Relaxed point defects in CsPdSe (P21/c)

Each is one defect in a periodic cell, named by the atoms that it adds and removes. Nearby atoms may have rearranged, and its site needn't be the most stable one. Unless it was free, the lattice is the bulk crystal's, which may come from another functional.

One Se vacancy (Cs24Pd24Se23, net moment 2 μB), relaxed in r2SCAN:
71
Lattice="-12.2211 0 6.5943 9.7417 -7.9309 6.4336 19.4835 0 12.8673" pbc="T T T"
Se 4.584 -2.617 4.821
Cs 0.803 -3.431 5.232
Pd 3.142 -0.91 5.846
Pd -4.208 -0.917 5.901
Pd 9.039 -7.049 7.07
Cs 11.34 -4.581 7.79
Cs 4.06 -4.537 7.785
Se 7.595 -5.34 8.098
Se 2.168 -1.414 8.1
Se 0.265 -5.333 8.212
Se -5.186 -1.414 8.158
Cs -1.594 -0.615 8.362
Cs -8.974 -0.578 8.54
Cs 5.694 -0.567 8.452
Pd 7.967 -3.15 9.122
Pd -6.645 -3.112 9.166
Pd 0.732 -3.096 9.178
Pd 13.867 -4.862 10.311
Pd -0.723 -4.854 10.463
Pd 6.556 -4.891 10.451
Cs 16.157 -7.401 10.922
Cs 8.9 -7.385 10.957
Cs 1.583 -7.393 11.054
Se 14.241 -2.576 11.189
Se 7.064 -2.552 11.341
Se 5.118 -6.594 11.431
Se 12.455 -6.582 11.36
Se -2.204 -6.539 11.439
Se -0.272 -2.631 11.463
Cs 10.535 -3.497 11.709
Cs 3.281 -3.449 11.703
Cs -4.021 -3.279 11.798
Pd -1.592 -0.655 11.929
Pd 12.819 -0.872 12.236
Pd 5.564 -0.868 12.343
Pd 18.838 -6.785 13.299
Pd 11.484 -7.078 13.618
Pd 4.113 -7.092 13.666
Cs 21.106 -4.451 14.132
Cs 13.818 -4.488 14.195
Cs 6.448 -4.525 14.274
Se 19.167 -1.375 14.436
Se 11.872 -1.366 14.497
Se 10.058 -5.355 14.633
Se 17.361 -5.389 14.623
Se 4.51 -1.399 14.56
Se 2.661 -5.379 14.664
Cs 0.702 -0.533 14.895
Cs 8.086 -0.547 14.902
Cs 15.422 -0.515 14.867
Pd 10.452 -3.08 15.532
Pd 17.741 -3.09 15.487
Pd 3.043 -3.101 15.559
Pd 23.623 -4.862 16.745
Pd 9.013 -4.828 16.838
Pd 16.336 -4.843 16.851
Cs 18.675 -7.406 17.404
Cs 25.945 -7.373 17.366
Cs 11.383 -7.375 17.47
Se 7.379 -6.441 17.638
Se 16.754 -2.581 17.739
Se 22.156 -6.548 17.753
Se 9.427 -2.573 17.76
Se 14.908 -6.546 17.867
Cs 12.973 -3.435 18.134
Cs 5.566 -3.355 18.189
Pd 7.965 -0.881 18.772
Pd 21.174 -7.034 20.019
Pd 13.853 -7.063 20.089
Cs 16.189 -4.527 20.73
Se 12.398 -5.359 21.092
